Relaxed structures: P42/mnm SnO2(100) on C2/c Ta2O5(100)

5 cells of SnO2(100) on 3 of Ta2O5(100), with [010] along [010]; the film is strained by +3.2% and +1.8% in the plane and −3.0% along its normal. The learned potential PET-MAD placed the film on the substrate, for up to three pairs of terminations. DFT then relaxed up to 6 Å on each side of the interface, with the rest of the substrate held and the rest of the film rigid, and the same atoms of each slab alone.

The interface (170 O, 40 Sn and 36 Ta atoms), relaxed in r2SCAN+rVV10:
246
Lattice="4.8378 0 0 0 16.5326 0 0 0 50.4" pbc="T T F"
O 4.69 2.388 6.849
O 4.69 7.898 6.849
O 4.69 13.409 6.849
O 0.137 5.141 6.851
O 0.137 10.652 6.851
O 0.137 16.163 6.851
Ta 3.755 0.892 7.657
O 2.269 2.119 7.664
Ta 1.074 3.646 7.658
O 2.556 4.876 7.663
Ta 3.755 6.403 7.657
O 2.269 7.63 7.664
Ta 1.074 9.157 7.658
O 2.556 10.387 7.663
Ta 3.755 11.914 7.657
O 2.269 13.141 7.664
Ta 1.074 14.668 7.658
O 2.556 15.898 7.663
O 4.342 0.986 9.451
O 0.492 3.737 9.454
O 4.342 6.497 9.451
O 0.492 9.248 9.454
O 4.342 12.008 9.451
O 0.492 14.759 9.454
O 2.139 0.108 10.791
O 2.699 2.864 10.791
O 2.139 5.619 10.791
O 2.699 8.375 10.791
O 2.139 11.13 10.791
O 2.699 13.886 10.791
Ta 3.644 1.339 11.185
Ta 1.195 4.095 11.186
Ta 3.644 6.85 11.185
Ta 1.195 9.606 11.186
Ta 3.644 12.361 11.185
Ta 1.195 15.117 11.186
O 0.348 2.291 12
O 4.49 5.046 12
O 0.348 7.802 12
O 4.49 10.557 12
O 0.348 13.312 12
O 4.49 16.068 12
O 2.767 1.221 13.104
O 2.071 3.976 13.104
O 2.767 6.731 13.104
O 2.071 9.487 13.104
O 2.767 12.242 13.104
O 2.071 14.998 13.104
Ta 1.231 2.188 13.921
Ta 3.607 4.943 13.921
Ta 1.231 7.699 13.921
Ta 3.607 10.454 13.921
Ta 1.231 13.21 13.921
Ta 3.607 15.965 13.921
O 0.273 0.659 14.307
O 4.565 3.414 14.307
O 0.273 6.17 14.307
O 4.565 8.925 14.307
O 0.273 11.681 14.307
O 4.565 14.436 14.307
O 1.959 2.548 15.652
O 2.879 5.304 15.652
O 1.959 8.059 15.652
O 2.879 10.815 15.652
O 1.959 13.57 15.652
O 2.879 16.325 15.652
O 4.565 1.682 16.997
O 0.273 4.437 16.997
O 4.565 7.193 16.997
O 0.273 9.948 16.997
O 4.565 12.704 16.997
O 0.273 15.459 16.997
Ta 3.607 0.153 17.383
Ta 1.231 2.908 17.383
Ta 3.607 5.664 17.383
Ta 1.231 8.419 17.383
Ta 3.607 11.175 17.383
Ta 1.231 13.93 17.383
O 2.071 1.12 18.2
O 2.767 3.876 18.2
O 2.071 6.631 18.2
O 2.767 9.387 18.2
O 2.071 12.142 18.2
O 2.767 14.897 18.2
O 4.483 0.065 19.349
O 0.359 2.795 19.315
O 4.476 5.544 19.254
O 0.323 8.32 19.26
O 4.508 11.077 19.357
O 0.34 13.821 19.356
Ta 1.211 6.489 19.995
Ta 3.635 3.726 20.069
Ta 3.647 9.291 20.115
Ta 3.637 14.824 20.133
Ta 1.139 1.038 20.264
Ta 1.166 12.07 20.257
O 2.71 2.216 20.521
O 2.127 4.975 20.472
O 2.635 7.779 20.473
O 2.175 10.541 20.529
O 2.686 13.289 20.542
O 2.122 16.03 20.551
O 0.238 6.884 21.603
O 4.412 4.128 21.757
O 4.421 9.513 21.871
O 4.364 15.185 21.888
O 0.543 1.459 21.996
O 0.579 12.33 22.062
O 2.751 6.1 22.908
O 2.122 8.595 23.12
Ta 1.088 7 23.221
O 2.42 0.328 23.312
O 2.198 3.308 23.302
O 2.545 11.165 23.307
Ta 3.668 4.557 23.43
O 2.314 13.993 23.392
Ta 3.585 9.666 23.573
Ta 3.559 15.431 23.601
Ta 1.231 1.786 23.906
Ta 1.267 12.496 23.913
O 0.454 5.443 24.05
O 4.698 7.935 24.453
O 4.765 0.323 24.608
O 4.754 13.838 24.626
O 4.576 3.106 24.659
O 0.004 10.915 24.673
O 3.009 5.424 25.364
O 2.304 1.866 25.512
O 2.816 9.141 25.48
O 2.758 15.429 25.533
O 2.462 12.312 25.611
Sn 3.751 7.305 26.203
Sn 3.641 0.555 26.361
Sn 3.822 3.909 26.447
Sn 3.707 10.661 26.446
Sn 3.653 13.842 26.401
O 4.771 5.626 27.159
O 4.706 8.915 27.208
O 4.601 2.206 27.253
O 4.656 12.255 27.27
O 4.667 15.486 27.273
O 2.27 7.239 27.643
O 2.229 3.891 27.716
O 2.248 10.579 27.85
O 2.254 0.595 27.869
O 2.245 13.855 27.878
Sn 1.348 5.6 28.619
Sn 1.323 8.883 28.628
Sn 1.306 2.252 28.665
Sn 1.301 12.208 28.711
Sn 1.288 15.498 28.697
O 0.366 3.936 29.501
O 0.417 7.229 29.548
O 0.37 0.633 29.581
O 0.361 10.537 29.551
O 0.369 13.845 29.593
O 2.83 5.583 30.02
O 2.813 8.87 30.04
O 2.8 2.294 30.063
O 2.797 12.191 30.092
O 2.791 15.504 30.092
Sn 3.723 0.622 30.96
Sn 3.723 3.928 30.96
Sn 3.723 7.235 30.96
Sn 3.723 10.541 30.96
Sn 3.723 13.848 30.96
O 4.625 2.28 31.883
O 4.625 5.586 31.883
O 4.625 8.893 31.883
O 4.625 12.199 31.883
O 4.625 15.506 31.883
O 2.206 0.626 32.343
O 2.206 3.933 32.343
O 2.206 7.24 32.343
O 2.206 10.546 32.343
O 2.206 13.853 32.343
Sn 1.304 2.275 33.265
Sn 1.304 5.582 33.265
Sn 1.304 8.888 33.265
Sn 1.304 12.195 33.265
Sn 1.304 15.501 33.265
O 0.4 0.618 34.186
O 0.4 3.925 34.186
O 0.4 7.231 34.186
O 0.4 10.537 34.186
O 0.4 13.844 34.186
O 2.819 2.271 34.648
O 2.819 5.578 34.648
O 2.819 8.884 34.648
O 2.819 12.191 34.648
O 2.819 15.497 34.648
Sn 3.723 0.622 35.569
Sn 3.723 3.928 35.569
Sn 3.723 7.235 35.569
Sn 3.723 10.541 35.569
Sn 3.723 13.848 35.569
O 4.625 2.28 36.492
O 4.625 5.586 36.492
O 4.625 8.893 36.492
O 4.625 12.199 36.492
O 4.625 15.506 36.492
O 2.206 0.626 36.953
O 2.206 3.933 36.953
O 2.206 7.24 36.953
O 2.206 10.546 36.953
O 2.206 13.853 36.953
Sn 1.304 2.275 37.874
Sn 1.304 5.582 37.874
Sn 1.304 8.888 37.874
Sn 1.304 12.195 37.874
Sn 1.304 15.501 37.874
O 0.397 0.622 38.786
O 0.397 3.929 38.786
O 0.397 7.235 38.786
O 0.397 10.542 38.786
O 0.397 13.848 38.786
O 2.809 2.277 39.266
O 2.809 5.583 39.266
O 2.809 8.89 39.266
O 2.809 12.196 39.266
O 2.809 15.503 39.266
Sn 3.726 0.623 40.172
Sn 3.726 3.929 40.172
Sn 3.726 7.236 40.172
Sn 3.726 10.542 40.172
Sn 3.726 13.849 40.172
O 4.662 2.277 41.068
O 4.662 5.583 41.068
O 4.662 8.89 41.068
O 4.662 12.196 41.068
O 4.662 15.503 41.068
O 2.332 0.624 41.645
O 2.332 3.931 41.645
O 2.332 7.238 41.645
O 2.332 10.544 41.645
O 2.332 13.851 41.645
Sn 1.238 2.277 42.514
Sn 1.238 5.584 42.514
Sn 1.238 8.89 42.514
Sn 1.238 12.197 42.514
Sn 1.238 15.503 42.514
O 0.664 0.623 43.528
O 0.664 3.93 43.528
O 0.664 7.237 43.528
O 0.664 10.543 43.528
O 0.664 13.85 43.528

The strained slab of P42/mnm SnO2(100) alone (80 O and 40 Sn atoms), relaxed in r2SCAN+rVV10:
120
Lattice="4.8378 0 0 0 16.5326 0 0 0 32" pbc="T T F"
O 3.081 2.278 6.901
O 3.081 5.584 6.901
O 3.08 8.891 6.901
O 3.08 12.198 6.901
O 3.081 15.504 6.901
Sn 3.664 0.625 7.911
Sn 3.663 3.931 7.911
Sn 3.663 7.238 7.911
Sn 3.663 10.544 7.911
Sn 3.664 13.851 7.911
O 4.764 2.278 8.778
O 4.765 5.584 8.777
O 4.764 8.892 8.777
O 4.764 12.197 8.777
O 4.764 15.505 8.778
O 2.257 0.625 9.356
O 2.256 3.931 9.355
O 2.256 7.238 9.354
O 2.256 10.545 9.354
O 2.257 13.851 9.355
Sn 1.317 8.891 10.25
Sn 1.317 2.278 10.251
Sn 1.317 5.585 10.25
Sn 1.317 12.198 10.25
Sn 1.317 15.504 10.251
O 0.4 0.625 11.155
O 0.4 3.932 11.155
O 0.4 7.238 11.155
O 0.399 10.545 11.154
O 0.4 13.851 11.155
O 2.825 2.278 11.633
O 2.825 5.584 11.633
O 2.825 8.891 11.632
O 2.825 12.198 11.632
O 2.825 15.504 11.633
Sn 3.735 0.624 12.543
Sn 3.735 3.931 12.543
Sn 3.735 7.237 12.543
Sn 3.735 10.544 12.543
Sn 3.735 13.85 12.543
O 4.637 2.282 13.466
O 4.637 5.588 13.466
O 4.637 8.895 13.466
O 4.637 12.201 13.466
O 4.637 15.508 13.466
O 2.218 0.629 13.926
O 2.218 3.935 13.926
O 2.218 7.242 13.926
O 2.218 10.548 13.926
O 2.218 13.855 13.926
Sn 1.315 2.277 14.848
Sn 1.315 5.584 14.848
Sn 1.315 8.891 14.848
Sn 1.315 12.197 14.848
Sn 1.315 15.504 14.848
O 0.412 0.62 15.769
O 0.412 3.927 15.769
O 0.412 7.233 15.769
O 0.412 10.54 15.769
O 0.412 13.846 15.769
O 2.831 2.273 16.231
O 2.831 5.58 16.231
O 2.831 8.886 16.231
O 2.831 12.193 16.231
O 2.831 15.5 16.231
Sn 3.735 0.624 17.152
Sn 3.735 3.931 17.152
Sn 3.735 7.237 17.152
Sn 3.735 10.544 17.152
Sn 3.735 13.85 17.152
O 4.637 2.282 18.075
O 4.637 5.588 18.075
O 4.637 8.895 18.075
O 4.637 12.201 18.075
O 4.637 15.508 18.075
O 2.218 0.629 18.535
O 2.218 3.935 18.535
O 2.218 7.242 18.535
O 2.218 10.548 18.535
O 2.218 13.855 18.535
Sn 1.315 2.277 19.457
Sn 1.315 5.584 19.457
Sn 1.315 8.891 19.457
Sn 1.315 12.197 19.457
Sn 1.315 15.504 19.457
O 0.408 0.625 20.369
O 0.408 3.931 20.369
O 0.408 7.238 20.369
O 0.408 10.544 20.369
O 0.408 13.851 20.369
O 2.821 2.279 20.849
O 2.821 5.586 20.849
O 2.821 8.892 20.849
O 2.821 12.199 20.849
O 2.821 15.505 20.849
Sn 3.738 0.625 21.755
Sn 3.738 3.932 21.755
Sn 3.738 7.238 21.755
Sn 3.738 10.545 21.755
Sn 3.738 13.851 21.755
O 4.674 2.279 22.651
O 4.674 5.586 22.651
O 4.674 8.892 22.651
O 4.674 12.199 22.651
O 4.674 15.505 22.651
O 2.344 0.627 23.227
O 2.344 3.933 23.227
O 2.344 7.24 23.227
O 2.344 10.546 23.227
O 2.344 13.853 23.227
Sn 1.25 2.28 24.097
Sn 1.25 5.586 24.097
Sn 1.25 8.893 24.097
Sn 1.25 12.199 24.097
Sn 1.25 15.506 24.097
O 0.676 0.626 25.11
O 0.676 3.932 25.11
O 0.676 7.239 25.11
O 0.676 10.545 25.11
O 0.676 13.852 25.11
